Relaxed structures: CdS0.75Te0.25/In0.5Al0.1875Ga0.3125As0.5625P0.4375 on InP(110)

Each layer is strained to the substrate's lattice, and an alloy is one quasirandom cell.

Bulk In0.5Al0.1875Ga0.3125As0.5625P0.4375, strained in its (110) plane (3 Al, 9 As, 5 Ga, 8 In and 7 P atoms), relaxed in r2SCAN+rVV10:
32
Lattice="8.3226 0 0 0 11.77 0 0 0 8.0775" pbc="T T T"
As 2.061 4.653 1.019
Al 4.245 5.879 1.046
P 6.151 10.207 1.018
In 8.283 11.705 1.045
P 6.262 4.529 1.126
Al 8.239 5.948 1.088
P 2.166 10.316 1.126
Al 4.194 11.619 1.055
As 4.287 1.464 2.903
P 8.308 7.495 2.903
Ga 2.06 8.784 2.949
P 8.196 1.578 3.008
In 2.071 2.927 2.991
Ga 6.253 2.982 2.951
As 4.176 7.391 3.008
Ga 6.261 8.812 2.997
As 6.163 4.415 4.948
As 2.047 10.214 4.938
As 2.174 4.53 5.047
Ga 4.206 5.922 5.009
In 8.293 5.981 4.97
P 6.263 10.102 5.04
In 4.239 11.661 5.002
In 8.23 11.756 5.009
P 8.308 1.458 7.083
In 2.069 2.932 7.112
As 4.289 7.28 7.081
In 2.111 8.791 7.145
Ga 6.221 8.834 7.096
As 4.173 1.338 7.188
In 6.252 2.968 7.154
As 8.203 7.387 7.184

A superlattice of the two layers (6 Al, 18 As, 32 Cd, 10 Ga, 16 In, 14 P, 24 S and 8 Te atoms), relaxed in r2SCAN:
128
Lattice="8.3226 0 0 0 11.77 0 0 0 33.6316" pbc="T T T"
S 6.249 10.083 1.009
Cd 8.312 11.658 1.036
Cd 8.307 5.814 1.141
Cd 4.177 5.851 1.108
Cd 4.171 11.591 1.088
S 6.238 4.294 1.178
S 2.067 10.158 1.152
S 2.085 4.328 1.255
Cd 6.253 2.582 3.071
S 0.037 1.203 3.232
S 4.121 1.235 3.194
S 0.025 7.281 3.228
S 4.135 7.287 3.235
Cd 6.253 8.698 3.233
Cd 2.065 2.736 3.272
Cd 2.068 8.764 3.298
Te 6.26 4.158 5.348
Cd 0.129 5.827 5.266
Cd 4.023 5.778 5.263
S 6.283 10.193 5.32
Cd 4.171 11.589 5.27
S 2.053 4.183 5.369
S 2.038 10.22 5.385
Cd 8.308 11.744 5.459
Cd 1.956 2.973 7.62
Te 4.149 7.208 7.639
Cd 2.09 9.041 7.632
Cd 6.235 9.02 7.585
Te 4.13 1.243 7.656
S 0.037 1.273 7.667
Te 0.013 7.222 7.655
Cd 6.376 2.852 7.795
Cd 0.012 11.657 9.813
S 2.056 4.213 9.862
S 6.259 4.23 9.909
S 2.039 10.152 9.906
S 6.281 10.155 9.879
Cd 0.007 5.708 9.99
Cd 4.148 5.671 9.963
Cd 4.151 11.508 9.981
Cd 6.254 2.599 11.837
Cd 2.058 2.75 11.938
S 0.037 1.229 11.964
S 4.118 1.266 11.975
S 0.017 7.258 11.984
S 4.142 7.263 11.963
Cd 2.064 8.739 12.011
Cd 6.255 8.703 11.996
S 2.059 4.188 14.038
Cd 0.121 5.807 14.033
Cd 4.035 5.763 13.998
Cd 4.161 11.591 14.038
Te 6.259 4.139 14.135
S 2.044 10.196 14.119
S 6.273 10.198 14.087
Cd 8.315 11.723 14.173
S 0.015 1.34 16.369
Te 4.154 1.308 16.421
Cd 1.944 3.089 16.36
Te -0.001 7.34 16.369
Te 4.164 7.27 16.353
Cd 6.21 9.175 16.437
Cd 2.116 9.181 16.472
Cd 6.392 3.014 16.696
As 2.041 4.682 18.432
In 8.306 0.063 18.589
P 6.275 4.628 18.636
Al 4.212 5.89 18.599
Al 8.266 5.992 18.629
P 6.165 10.406 18.643
P 2.155 10.451 18.64
Al 4.177 11.702 18.659
As 4.279 1.617 20.417
P 8.306 7.601 20.384
Ga 2.044 8.891 20.425
P 8.197 1.727 20.51
In 2.067 3.059 20.47
Ga 6.255 3.12 20.471
As 4.169 7.499 20.486
Ga 6.268 8.924 20.515
As 2.049 10.322 22.423
In 4.236 0.01 22.493
In 8.231 0.094 22.498
As 6.159 4.547 22.466
As 2.175 4.656 22.538
Ga 4.201 6.057 22.505
In 8.295 6.102 22.47
P 6.259 10.212 22.559
P 8.31 1.579 24.571
In 2.07 3.06 24.613
As 4.287 7.405 24.581
In 2.111 8.916 24.64
Ga 6.221 8.958 24.611
As 4.17 1.458 24.679
In 6.25 3.087 24.654
As 8.206 7.512 24.678
In 8.289 0.067 26.623
As 2.064 4.765 26.622
Al 4.246 6 26.617
P 6.154 10.338 26.601
Al 4.193 11.745 26.626
P 6.265 4.653 26.701
Al 8.244 6.07 26.655
P 2.168 10.443 26.699
As 4.289 1.591 28.469
Ga 6.259 3.105 28.524
P 8.312 7.622 28.461
Ga 2.059 8.912 28.52
P 8.2 1.701 28.596
In 2.076 3.054 28.616
As 4.176 7.511 28.572
Ga 6.266 8.938 28.572
As 6.171 4.55 30.513
In 8.302 6.106 30.52
As 2.051 10.354 30.51
In 4.242 0.024 30.571
In 8.239 0.124 30.615
Ga 4.204 6.049 30.577
P 6.271 10.234 30.614
As 2.17 4.652 30.7
In 6.263 2.997 32.629
As 4.288 7.386 32.629
In 2.092 8.811 32.624
Ga 6.246 8.865 32.592
As 4.172 1.469 32.737
P 8.313 1.523 32.737
In 2.061 2.982 32.721
As 8.21 7.444 32.745
